Relaxed structures: P21/c SrBiO3(10-1) on P213 FeSi(110)

1 cell of SrBiO3(10-1) on 2 of FeSi(110), with [010] along [1-10]; the film is strained by +3.8% and +1.6% in the plane and −2.4% along its normal. The learned potential PET-MAD placed the film on the substrate, for up to three pairs of terminations. DFT then relaxed up to 6 Å on each side of the interface, with the rest of the substrate held and the rest of the film rigid, and the same atoms of each slab alone.

The interface (16 Bi, 64 Fe, 48 O, 64 Si and 16 Sr atoms), relaxed in r2SCAN+rVV10:
208
Lattice="0 6.2207 0 -8.7973 0 0 0 0 64" pbc="T T F"
Si -6.142 6.091 7.734
Si -1.744 6.091 7.734
Si -7.052 3.683 8.329
Si -2.653 3.683 8.329
Fe -8.331 5.555 8.309
Fe -3.933 5.555 8.309
Fe -4.872 3.19 8.96
Fe -0.473 3.19 8.96
Fe -7.068 1.525 9.12
Fe -2.67 1.525 9.12
Si -4.818 1.023 9.645
Si -0.42 1.023 9.645
Fe -6.097 5.338 9.868
Fe -1.699 5.338 9.868
Si -8.389 4.687 10.396
Si -3.991 4.687 10.396
Si -6.192 3.083 10.768
Si -1.794 3.083 10.768
Si -6.997 0.586 11.341
Si -2.598 0.586 11.341
Fe -8.316 2.402 11.335
Fe -3.917 2.402 11.335
Fe -4.89 0.006 12.051
Fe -0.491 0.006 12.051
Fe -7.09 4.657 12.217
Fe -2.691 4.657 12.217
Fe -6.105 2.252 12.893
Fe -1.706 2.252 12.893
Si -4.803 4.094 12.897
Si -0.405 4.094 12.897
Si -8.396 1.555 13.457
Si -3.997 1.555 13.457
Si -6.197 0 13.877
Si -1.798 0 13.877
Si -6.999 3.678 14.445
Si -2.601 3.678 14.445
Fe -8.301 5.518 14.445
Fe -3.902 5.518 14.445
Fe -4.895 3.11 15.147
Fe -0.497 3.11 15.147
Fe -7.095 1.555 15.298
Fe -2.696 1.555 15.298
Si -4.8 0.988 16
Si -0.401 0.988 16
Fe -6.101 5.368 16
Fe -1.703 5.368 16
Si -8.396 4.665 16.568
Si -3.997 4.665 16.568
Si -6.197 3.11 16.988
Si -1.798 3.11 16.988
Si -6.999 0.568 17.555
Si -2.601 0.568 17.555
Fe -8.301 2.408 17.555
Fe -3.902 2.408 17.555
Fe -4.895 0 18.258
Fe -0.497 0 18.258
Fe -7.095 4.665 18.408
Fe -2.696 4.665 18.408
Fe -6.101 2.257 19.111
Fe -1.703 2.257 19.111
Si -4.8 4.098 19.111
Si -0.401 4.098 19.111
Si -8.396 1.555 19.678
Si -3.997 1.555 19.678
Si -6.197 0 20.098
Si -1.798 0 20.098
Si -6.999 3.678 20.666
Si -2.601 3.678 20.666
Fe -8.301 5.518 20.666
Fe -3.902 5.518 20.666
Fe -4.895 3.11 21.368
Fe -0.497 3.11 21.368
Fe -7.095 1.555 21.519
Fe -2.696 1.555 21.519
Si -4.8 0.988 22.221
Si -0.401 0.988 22.221
Fe -6.101 5.368 22.221
Fe -1.703 5.368 22.221
Si -8.396 4.665 22.788
Si -3.997 4.665 22.788
Si -6.197 3.11 23.209
Si -1.798 3.11 23.209
Si -6.999 0.568 23.776
Si -2.601 0.568 23.776
Fe -8.301 2.408 23.776
Fe -3.902 2.408 23.776
Fe -4.895 0 24.478
Fe -0.497 0 24.478
Fe -7.095 4.665 24.629
Fe -2.696 4.665 24.629
Fe -6.101 2.257 25.331
Fe -1.703 2.257 25.331
Si -4.8 4.098 25.331
Si -0.401 4.098 25.331
Si -8.396 1.555 25.899
Si -3.997 1.555 25.899
Si -6.197 0 26.319
Si -1.798 0 26.319
Si -7.008 3.679 26.889
Si -2.608 3.682 26.893
Fe -8.305 5.52 26.874
Fe -3.907 5.519 26.877
Fe -4.894 3.122 27.58
Fe -0.503 3.114 27.574
Fe -7.091 1.553 27.733
Fe -2.694 1.558 27.738
Si -4.795 0.967 28.431
Si -0.398 0.962 28.436
Fe -6.117 5.35 28.417
Fe -1.717 5.359 28.428
Si -8.39 4.676 29.014
Si -3.982 4.694 29.043
Si -6.198 3.103 29.41
Si -1.795 3.137 29.439
Fe -8.32 2.422 29.937
Si -2.605 0.583 30.039
Fe -3.912 2.444 29.952
Si -7.031 0.571 30.056
Fe -4.905 0.028 30.586
Fe -0.473 6.196 30.652
Fe -7.038 4.651 30.829
Fe -2.685 4.682 30.886
Fe -6.09 2.3 31.535
Fe -1.676 2.269 31.547
Si -0.373 4.076 31.503
Si -4.854 4.147 31.658
Si -8.462 1.525 32.011
Si -4.092 1.535 32.001
O -3.59 4.538 32.664
O -7.24 1.673 33.081
O -2.868 1.74 33.062
Bi -1.435 6.145 34.465
Bi -5.41 6.212 34.649
Sr -3.37 3.389 34.846
Sr -7.825 2.817 35.125
O -1.031 4.221 35.181
O -3.409 5.969 35.43
O -5.946 4.405 35.555
O -0.508 0.938 36.036
O -6.074 1.182 36.256
O -3.363 2.788 37.158
Bi -1.213 3.178 37.649
Sr -7.732 5.962 37.592
Bi -5.549 3.142 37.717
Sr -3.357 0.39 37.847
O -7.732 3.444 38.156
O -1.656 5.012 38.688
O -5.132 5.085 38.837
O -1.604 1.958 39.364
O -5.024 1.803 39.49
O -7.625 0.285 39.992
Sr -3.338 3.476 40.458
Bi -5.554 0.028 40.556
Bi -1.159 0.029 40.556
Sr -7.77 2.799 40.653
O -3.478 5.996 41.118
O -6.086 4.474 41.625
O -0.712 4.317 41.746
O -5.963 1.183 42.28
O -0.65 1.373 42.377
O -3.23 2.873 42.883
Sr -7.732 5.902 43.35
Bi -5.551 3.139 43.451
Bi -1.154 3.138 43.452
Sr -3.381 0.371 43.55
O -7.878 3.41 44.023
O -1.655 4.903 44.529
O -5.131 5.085 44.63
O -1.604 1.958 45.157
O -5.024 1.803 45.283
O -7.625 0.285 45.785
Bi -5.554 0.028 46.349
Bi -1.159 0.029 46.349
Sr -3.338 3.476 46.252
Sr -7.77 2.799 46.447
O -3.478 5.996 46.911
O -6.086 4.474 47.419
O -0.712 4.317 47.539
O -5.963 1.183 48.073
O -0.65 1.373 48.17
O -3.23 2.873 48.676
Sr -7.732 5.902 49.143
Bi -5.55 3.139 49.244
Bi -1.154 3.138 49.246
Sr -3.381 0.371 49.343
O -7.878 3.41 49.817
O -1.655 4.903 50.322
O -5.131 5.085 50.423
O -1.604 1.958 50.95
O -5.024 1.803 51.077
O -7.628 0.22 51.589
Bi -5.561 0.032 52.109
Sr -3.379 3.462 52.075
Bi -1.19 6.161 52.176
Sr -7.717 2.828 52.269
O -3.451 6.073 52.667
O -5.762 4.276 53.024
O -1.039 4.041 53.088
O -5.983 1.232 53.727
O -3.523 3.049 54.523
O -0.875 1.286 54.597
Bi -1.078 3.313 55.042
Bi -5.548 3.491 55.031
O -7.699 3.72 54.982
Sr -3.707 0.647 55.063
Sr -7.317 0.339 55.503
O -5.296 5.266 55.92
O -5.591 1.921 56.295

The strained slab of P21/c SrBiO3(10-1) alone (16 Bi, 48 O and 16 Sr atoms), relaxed in r2SCAN+rVV10:
80
Lattice="0 6.2207 0 -8.7973 0 0 0 0 35.84" pbc="T T F"
O -1.284 5.109 6.514
O -1.257 2.215 6.978
Sr -8.193 3.789 7.333
Bi -5.576 0.178 7.809
Bi -1.178 0.41 7.831
Sr -3.019 3.769 7.796
O -7.841 0.049 7.938
O -5.654 4.352 8.171
O -3.241 0.018 8.325
O -0.87 4.375 9.156
O -5.711 0.921 9.747
O -0.948 1.151 9.823
O -3.315 2.933 10.192
Sr -7.795 5.897 10.584
Bi -5.513 3.006 10.671
Sr -3.344 0.314 10.8
Bi -1.19 3.126 10.753
O -7.932 3.316 11.242
O -1.741 4.834 11.889
O -5.171 5.066 11.869
O -1.643 1.938 12.396
O -5.063 1.783 12.523
O -7.664 0.265 13.024
Sr -3.377 3.457 13.491
Bi -5.593 0.008 13.588
Bi -1.198 0.009 13.589
Sr -7.809 2.779 13.686
O -3.517 5.977 14.151
O -6.125 4.454 14.658
O -0.751 4.297 14.778
O -6.002 1.163 15.312
O -0.689 1.353 15.409
O -3.269 2.853 15.915
Sr -7.771 5.882 16.383
Bi -5.589 3.119 16.484
Bi -1.193 3.118 16.485
Sr -3.42 0.351 16.583
O -7.917 3.391 17.056
O -1.694 4.883 17.561
O -5.17 5.066 17.663
O -1.643 1.938 18.19
O -5.063 1.783 18.316
O -7.664 0.265 18.818
Sr -3.377 3.457 19.284
Bi -5.593 0.008 19.381
Bi -1.198 0.009 19.382
Sr -7.809 2.779 19.479
O -3.517 5.977 19.944
O -6.125 4.454 20.451
O -0.751 4.297 20.572
O -6.002 1.163 21.105
O -0.689 1.353 21.203
O -3.269 2.853 21.709
Sr -7.771 5.882 22.176
Bi -5.589 3.119 22.277
Bi -1.193 3.118 22.278
Sr -3.42 0.351 22.376
O -7.917 3.391 22.849
O -1.694 4.883 23.354
O -5.17 5.066 23.456
O -1.643 1.938 23.983
O -5.063 1.783 24.109
O -7.667 0.201 24.622
Bi -5.599 0.012 25.142
Sr -3.418 3.443 25.108
Bi -1.228 6.141 25.209
Sr -7.756 2.809 25.302
O -3.49 6.054 25.7
O -1.078 4.021 26.12
O -5.801 4.256 26.057
O -6.021 1.212 26.76
O -0.914 1.266 27.63
O -3.562 3.029 27.556
O -7.738 3.7 28.014
Sr -3.745 0.627 28.096
Bi -1.117 3.293 28.075
Bi -5.587 3.471 28.063
Sr -7.356 0.32 28.536
O -5.335 5.246 28.952
O -5.63 1.901 29.328

The interface (16 Bi, 64 Fe, 48 O, 64 Si and 16 Sr atoms), relaxed in r2SCAN+rVV10:
208
Lattice="0 6.2207 0 -8.7973 0 0 0 0 61.44" pbc="T T F"
Si -6.142 6.091 6.681
Si -1.744 6.091 6.681
Si -7.052 3.683 7.275
Si -2.653 3.683 7.275
Fe -8.331 5.555 7.255
Fe -3.933 5.555 7.255
Fe -4.872 3.19 7.906
Fe -0.473 3.19 7.906
Fe -7.068 1.525 8.066
Fe -2.67 1.525 8.066
Si -4.818 1.023 8.591
Si -0.42 1.023 8.591
Fe -6.097 5.338 8.814
Fe -1.699 5.338 8.814
Si -8.389 4.687 9.342
Si -3.991 4.687 9.342
Si -6.192 3.083 9.714
Si -1.794 3.083 9.714
Si -6.997 0.586 10.287
Si -2.598 0.586 10.287
Fe -8.316 2.402 10.281
Fe -3.917 2.402 10.281
Fe -4.89 0.006 10.997
Fe -0.491 0.006 10.997
Fe -7.09 4.657 11.164
Fe -2.691 4.657 11.164
Fe -6.105 2.252 11.84
Fe -1.706 2.252 11.84
Si -4.803 4.094 11.843
Si -0.405 4.094 11.843
Si -8.396 1.555 12.404
Si -3.997 1.555 12.404
Si -6.197 0 12.824
Si -1.798 0 12.824
Si -6.999 3.678 13.391
Si -2.601 3.678 13.391
Fe -8.301 5.518 13.391
Fe -3.902 5.518 13.391
Fe -4.895 3.11 14.094
Fe -0.497 3.11 14.094
Fe -7.095 1.555 14.244
Fe -2.696 1.555 14.244
Si -4.8 0.988 14.946
Si -0.401 0.988 14.946
Fe -6.101 5.368 14.946
Fe -1.703 5.368 14.946
Si -8.396 4.665 15.514
Si -3.997 4.665 15.514
Si -6.197 3.11 15.934
Si -1.798 3.11 15.934
Si -6.999 0.568 16.502
Si -2.601 0.568 16.502
Fe -8.301 2.408 16.502
Fe -3.902 2.408 16.502
Fe -4.895 0 17.204
Fe -0.497 0 17.204
Fe -7.095 4.665 17.355
Fe -2.696 4.665 17.355
Fe -6.101 2.257 18.057
Fe -1.703 2.257 18.057
Si -4.8 4.098 18.057
Si -0.401 4.098 18.057
Si -8.396 1.555 18.624
Si -3.997 1.555 18.624
Si -6.197 0 19.044
Si -1.798 0 19.044
Si -6.999 3.678 19.612
Si -2.601 3.678 19.612
Fe -8.301 5.518 19.612
Fe -3.902 5.518 19.612
Fe -4.895 3.11 20.314
Fe -0.497 3.11 20.314
Fe -7.095 1.555 20.465
Fe -2.696 1.555 20.465
Si -4.8 0.988 21.167
Si -0.401 0.988 21.167
Fe -6.101 5.368 21.167
Fe -1.703 5.368 21.167
Si -8.396 4.665 21.735
Si -3.997 4.665 21.735
Si -6.197 3.11 22.155
Si -1.798 3.11 22.155
Si -6.999 0.568 22.722
Si -2.601 0.568 22.722
Fe -8.301 2.408 22.722
Fe -3.902 2.408 22.722
Fe -4.895 0 23.425
Fe -0.497 0 23.425
Fe -7.095 4.665 23.575
Fe -2.696 4.665 23.575
Fe -6.101 2.257 24.277
Fe -1.703 2.257 24.277
Si -4.8 4.098 24.277
Si -0.401 4.098 24.277
Si -8.396 1.555 24.845
Si -3.997 1.555 24.845
Si -6.197 0 25.265
Si -1.798 0 25.265
Si -7.006 3.679 25.835
Si -2.604 3.679 25.832
Fe -8.303 5.523 25.823
Fe -3.901 5.518 25.82
Fe -4.893 3.107 26.515
Fe -0.49 3.118 26.52
Fe -7.096 1.55 26.687
Fe -2.688 1.551 26.677
Si -4.788 0.959 27.385
Si -0.393 0.971 27.412
Fe -6.121 5.365 27.367
Fe -1.708 5.369 27.382
Si -8.392 4.7 27.971
Si -3.998 4.677 27.953
Si -6.199 3.085 28.333
Si -1.802 3.106 28.328
Fe -8.334 2.441 28.919
Fe -3.894 2.417 28.887
Si -6.994 0.57 29.037
Si -2.586 0.564 29.04
Fe -4.864 6.193 29.574
Fe -0.453 0.037 29.68
Fe -7.02 4.616 29.745
Fe -2.654 4.63 29.752
Fe -6.084 2.341 30.483
Fe -1.817 2.354 30.504
Si -4.785 4.12 30.466
Si -0.356 4.161 30.48
Si -4.116 1.515 30.944
Si -8.427 1.655 31.019
O -0.488 3.038 31.866
O -2.876 1.644 32
O -7.136 1.662 32.033
Bi -5.559 0.043 33.431
Bi -0.811 0.103 33.63
Sr -7.444 3.458 33.708
Sr -3.144 2.936 34.024
O -5.151 4.312 34.043
O -7.591 5.937 34.324
O -1.527 4.675 34.654
O -4.65 1.027 35.031
O -1.395 1.393 35.181
O -7.364 2.823 35.965
Sr -2.993 6.058 36.519
Bi -5.303 3.278 36.566
Bi -0.847 3.273 36.657
Sr -7.427 0.487 36.756
O -2.946 3.524 37.141
O -5.78 5.093 37.632
O -0.412 5.214 37.764
O -5.682 2.087 38.291
O -0.305 1.932 38.417
O -2.906 0.414 38.919
Sr -7.416 3.605 39.386
Bi -5.237 0.158 39.483
Bi -0.835 0.157 39.483
Sr -3.05 2.927 39.581
O -7.556 6.125 40.045
O -1.366 4.603 40.553
O -4.79 4.445 40.673
O -1.244 1.311 41.207
O -4.728 1.501 41.304
O -7.308 3.001 41.81
Sr -3.013 6.03 42.278
Bi -5.232 3.266 42.38
Bi -0.831 3.267 42.379
Sr -7.459 0.5 42.477
O -3.159 3.539 42.951
O -5.733 5.032 43.456
O -0.412 5.214 43.557
O -5.681 2.087 44.084
O -0.305 1.932 44.211
O -2.906 0.414 44.712
Sr -7.416 3.605 45.179
Bi -5.237 0.158 45.276
Bi -0.835 0.157 45.276
Sr -3.05 2.927 45.374
O -7.556 6.125 45.839
O -1.366 4.603 46.346
O -4.79 4.445 46.467
O -1.244 1.311 47
O -4.728 1.501 47.097
O -7.307 3.001 47.603
Sr -3.013 6.03 48.071
Bi -5.232 3.266 48.173
Bi -0.831 3.267 48.172
Sr -7.459 0.5 48.271
O -3.159 3.539 48.744
O -5.733 5.032 49.249
O -0.412 5.214 49.35
O -5.681 2.087 49.878
O -0.305 1.932 50.004
O -2.89 0.323 50.534
Bi -5.205 0.111 51.031
Sr -7.432 3.58 50.987
Bi -0.799 0.145 51.078
Sr -2.896 2.899 51.207
O -7.489 6.146 51.573
O -4.989 4.224 51.837
O -1.008 4.399 52.043
O -1.265 1.316 52.7
O -4.804 1.562 53.162
O -7.251 3.08 53.618
Bi -5.167 3.542 53.755
Sr -7.416 0.494 53.964
O -3.057 3.739 54.04
Sr -2.953 0.096 54.136
Bi -0.787 3.655 54.061
O -5.401 5.359 54.637
O -0.637 5.558 54.786

The strained slab of P21/c SrBiO3(10-1) alone (16 Bi, 48 O and 16 Sr atoms), relaxed in r2SCAN+rVV10:
80
Lattice="0 6.2207 0 -8.7973 0 0 0 0 35.84" pbc="T T F"
O -5.425 2.451 6.968
O -0.638 2.221 7.083
Sr -3.106 3.205 7.616
Bi -5.263 0.541 7.684
O -2.996 0.694 7.783
Sr -7.447 3.618 7.778
Bi -0.876 0.438 7.986
O -7.593 6.195 8.172
O -1.235 4.684 8.448
O -4.779 4.43 9.068
O -5.078 1.255 9.701
O -1.042 1.097 9.912
O -7.375 3.038 10.16
Sr -3.139 5.996 10.527
Bi -5.256 3.235 10.669
Bi -0.831 3.174 10.736
Sr -7.401 0.431 10.751
O -3.16 3.385 11.207
O -5.742 4.982 11.809
O -0.408 5.208 11.845
O -5.678 2.08 12.372
O -0.301 1.925 12.498
O -2.902 0.407 13
Sr -7.413 3.599 13.467
Bi -5.233 0.151 13.564
Bi -0.831 0.15 13.564
Sr -3.046 2.921 13.662
O -7.552 6.119 14.126
O -1.363 4.596 14.634
O -4.786 4.439 14.754
O -1.24 1.305 15.288
O -4.725 1.495 15.385
O -7.304 2.995 15.891
Sr -3.009 6.024 16.358
Bi -5.228 3.26 16.461
Bi -0.827 3.261 16.459
Sr -7.455 0.493 16.558
O -3.155 3.533 17.032
O -5.729 5.025 17.537
O -0.408 5.208 17.638
O -5.678 2.08 18.166
O -0.301 1.925 18.292
O -2.902 0.407 18.793
Sr -7.413 3.599 19.26
Bi -5.233 0.151 19.358
Bi -0.831 0.15 19.357
Sr -3.046 2.921 19.455
O -7.552 6.119 19.919
O -1.363 4.596 20.427
O -4.786 4.439 20.548
O -1.24 1.305 21.081
O -4.725 1.495 21.178
O -7.304 2.995 21.684
Sr -3.009 6.024 22.152
Bi -5.228 3.26 22.254
Bi -0.827 3.261 22.253
Sr -7.455 0.493 22.352
O -3.155 3.533 22.825
O -5.729 5.025 23.33
O -0.408 5.208 23.431
O -5.678 2.08 23.959
O -0.301 1.925 24.085
O -2.886 0.316 24.615
Bi -5.202 0.104 25.111
Sr -7.428 3.573 25.068
Bi -0.795 0.139 25.16
Sr -2.893 2.892 25.288
O -7.486 6.139 25.654
O -4.986 4.218 25.918
O -1.005 4.393 26.123
O -1.262 1.31 26.781
O -4.8 1.555 27.243
O -7.248 3.073 27.699
Bi -5.163 3.535 27.836
Sr -7.412 0.488 28.044
Bi -0.784 3.648 28.142
O -3.054 3.733 28.121
Sr -2.95 0.09 28.217
O -5.397 5.352 28.718
O -0.633 5.552 28.867
